Relaxed surfaces of AlLiTi2O6 (R3)

Miller indices refer to the conventional cell with roughly a = 5.0 Å, c = 13.6 Å. A slab's termination, or an adsorbate's site, needn't be the most stable one. Unless it was free, the lattice is the bulk crystal's, which may come from another functional.

A (10-14) slab (4 Al, 4 Li, 24 O and 8 Ti atoms), relaxed in r2SCAN with the first 18 atoms held:
40
Lattice="4.9472 0 0 0 7.2898 0 0 0 25.1917" pbc="T T F"
O 4.14 0.237 10.737
O 0.831 3.655 10.678
Al 0 1.916 10.947
Li 0 5.419 11.126
Ti 2.474 7.017 11.409
Ti 2.474 3.337 11.453
O 1.656 1.389 11.65
O 3.093 5.043 11.779
O 4.098 2.485 12.519
O 1.023 6.171 12.673
O 3.305 7.012 13.34
O 1.666 3.595 13.398
Al 2.474 5.274 13.608
Li 2.474 1.487 13.787
Ti 0 3.085 14.07
Ti 0 6.695 14.115
O 4.13 4.747 14.312
O 0.62 1.11 14.44
O 1.029 6.639 7.375
O 3.321 0.202 7.973
O 1.721 4.197 8.079
Al 2.428 5.918 8.288
Li 2.472 1.814 8.546
Ti 4.942 7.207 8.645
O 4.103 5.224 8.821
Ti 0.25 3.707 8.876
O 0.567 1.779 8.986
O 1.607 6.402 9.894
O 3.466 2.798 10.038
O 1.598 5.816 15.15
O 3.462 2.318 15.273
O 0.809 3.029 16.118
O 4.161 6.927 16.068
Li 4.802 4.713 16.348
Al 0.003 1.364 16.367
Ti 2.512 6.408 16.614
Ti 2.625 2.794 16.828
O 1.547 0.608 17.058
O 2.914 4.656 17.222
O 3.86 1.897 17.732

A (01-15) slab (5 Al, 5 Li, 30 O and 10 Ti atoms), relaxed in r2SCAN with the first 18 atoms held:
50
Lattice="4.9472 0 0 2.4736 8.4556 0 0 0 25.9724" pbc="T T F"
Ti 2.474 7.269 10.86
O 5.567 3.952 11.168
O 4.14 7.736 11.562
Li 2.474 4.444 11.739
O 3.496 2.736 11.939
Ti 2.474 1.202 11.959
O 6.603 6.494 12.35
O 0.831 1.829 12.514
O 4.098 5.314 13.099
Al 4.947 6.985 13.079
Ti 4.947 3.651 13.155
O 3.093 0.333 13.463
O 1.666 4.118 13.857
Li 4.947 0.826 14.033
O 3.496 7.573 14.234
Ti 2.474 6.039 14.254
O 4.13 2.876 14.644
O 5.778 6.666 14.809
O 0.993 1.702 7.385
O 3.261 0.709 7.838
O 4.14 5.332 7.906
Li 4.877 7.381 8.229
Ti 4.865 0.86 8.545
Ti 2.332 2.355 8.465
O 1.745 4.137 8.458
Al 2.608 5.723 8.691
O 3.036 7.578 8.773
O 4.168 2.735 9.239
Ti 4.982 4.789 9.437
O 6.017 6.352 9.525
O 1.538 1.654 9.974
O 3.366 5.483 10.325
O 4.179 0.543 10.677
Al 4.941 2.273 10.869
Ti 2.483 0.03 15.391
O 1.615 1.699 15.42
Al 2.452 3.356 15.395
O 3.119 5.172 15.764
O 4.164 0.5 16.041
Ti 4.924 2.443 16.61
O 5.966 3.922 16.65
Li 5.135 6.016 16.938
O 4.283 7.844 16.94
O 3.242 2.97 17.134
Al 2.609 8.164 17.372
Ti 2.686 5.007 17.64
O 6.794 6.665 17.798
Li 2.324 1.458 17.95
O 0.421 1.34 18.065
O 4.115 5.226 18.446

A (10-11) slab (3 Al, 3 Li, 18 O and 6 Ti atoms), relaxed in r2SCAN with the first 10 atoms held:
30
Lattice="4.9472 0 0 -2.4736 4.7484 0 0 0 26.493" pbc="T T F"
O 0.831 1.955 11.436
Ti 2.474 1.258 11.9
O 1.625 4.703 12.304
Li 0 3.165 12.795
O 3.093 2.487 13.125
O 1.666 0.381 13.655
Ti 2.474 4.33 13.926
O 1.023 2.921 14.498
Al 2.474 1.654 14.77
O 4.13 0.823 15.057
O 3.675 0.363 7.095
Ti 2.5 4.619 8.029
O -1.056 3.254 8.256
Li 2.732 1.522 8.488
O 0.723 1.278 8.975
O 1.593 3.968 9.574
Ti -0.085 3.022 9.746
O 3.521 1.629 10.405
Al 0.019 0.397 10.743
O -0.829 4.293 10.956
O -1.66 3.238 15.534
Ti 0.027 2.573 15.972
O 1.571 1.258 16.418
Li 2.432 4.582 16.731
O 0.669 3.854 17.092
O -0.713 1.731 17.89
Ti 2.454 1.096 18.139
Al 0.237 3.046 18.667
O 1.77 2.403 19.106
O -0.45 4.496 19.273

A (2-1-16) slab (7 Al, 7 Li, 42 O and 14 Ti atoms), relaxed in r2SCAN with the first 30 atoms held:
70
Lattice="7.2898 0 0 -3.3574 7.8837 0 0 0 25.4228" pbc="T T F"
O 3.655 3.229 10.69
Ti -0.272 1.436 10.823
O 2.813 5.602 10.833
Ti 3.337 1.421 10.865
O 5.043 0.728 10.962
Al 1.916 3.921 11.223
O 1.389 2.124 11.326
O 0.237 4.751 11.298
O -0.872 7.416 11.319
Li 5.419 3.86 11.392
O 7.012 0.002 12.361
O 6.171 2.375 12.503
Ti -0.272 6.093 12.494
Ti 3.337 6.078 12.535
O -2.247 5.385 12.632
Al 5.274 0.694 12.894
O 3.595 1.524 12.969
O 2.485 4.189 12.99
O 1.389 6.781 12.997
Li 1.487 0.633 13.062
O -0.278 4.659 14.031
Ti -0.595 2.851 14.206
Ti 3.085 2.866 14.164
O -1.119 7.032 14.174
O 1.11 2.158 14.303
Al -2.016 5.35 14.564
O 3.595 6.181 14.639
O 5.842 0.962 14.66
O 4.747 3.554 14.667
Li 1.487 5.29 14.732
O -1.603 7.444 7.038
O 0.003 1.616 7.182
O 5.049 0.727 7.468
O -0.59 4.068 7.499
Ti 3.963 7.754 7.602
Al 5.77 2.473 7.773
Ti 0.072 7.86 7.785
O 4.156 3.318 7.886
O 3.135 6.084 7.923
Li 1.617 2.495 7.955
O 2.734 1.028 9.05
Ti 3.553 4.603 8.979
O 0.151 6.484 8.978
Ti -0.149 4.493 9.114
O 1.661 3.96 9.206
O 0.332 0.06 9.488
O -0.888 2.643 9.55
O -1.993 5.247 9.613
Al -1.563 6.932 9.817
Li 1.873 6.91 9.982
O 3.098 1.397 15.66
O 2.331 3.798 15.803
Ti 3.017 7.621 15.932
O 1.105 6.593 15.958
Ti -0.601 7.494 16.006
Al 1.361 2.135 16.209
O -0.284 2.953 16.218
O -1.588 5.613 16.289
O 0.845 0.361 16.387
Ti -1.079 4.211 17.334
O 5.715 0.101 17.563
Li 4.299 1.399 17.628
Ti 2.911 3.877 17.6
Al 1.176 6.475 17.822
O 4.647 3.358 17.949
O -0.231 7.628 17.87
O 1.883 2.411 17.958
O 2.629 5.501 18.216
Li 1.494 0.555 18.341
O 0.101 5.021 18.316
